Relaxed crystal structures

AuSe (C2/m), relaxed in optB86b-vdW:
{"group": "C2/m", "cell": {"a": 12.035, "b": 3.781, "c": 8.462, "beta": 101.25}, "sites": [["Au", "4i", 0.0357, 0, 0.2987], ["Au", "4i", 0.3501, 0, 0.9877], ["Se", "4i", 0.324, 0, 0.692], ["Se", "4i", 0.3949, 0, 0.2829]]}

Sn5Te6 (R-3m), relaxed in optB86b-vdW:
{"group": "R-3m", "cell": {"a": 4.355, "c": 64.356}, "sites": [["Sn", "3a", 0, 0, 0], ["Sn", "6c", 0, 0, 0.2737], ["Sn", "6c", 0, 0, 0.4536], ["Te", "6c", 0, 0, 0.0868], ["Te", "6c", 0, 0, 0.1879], ["Te", "6c", 0, 0, 0.3622]]}
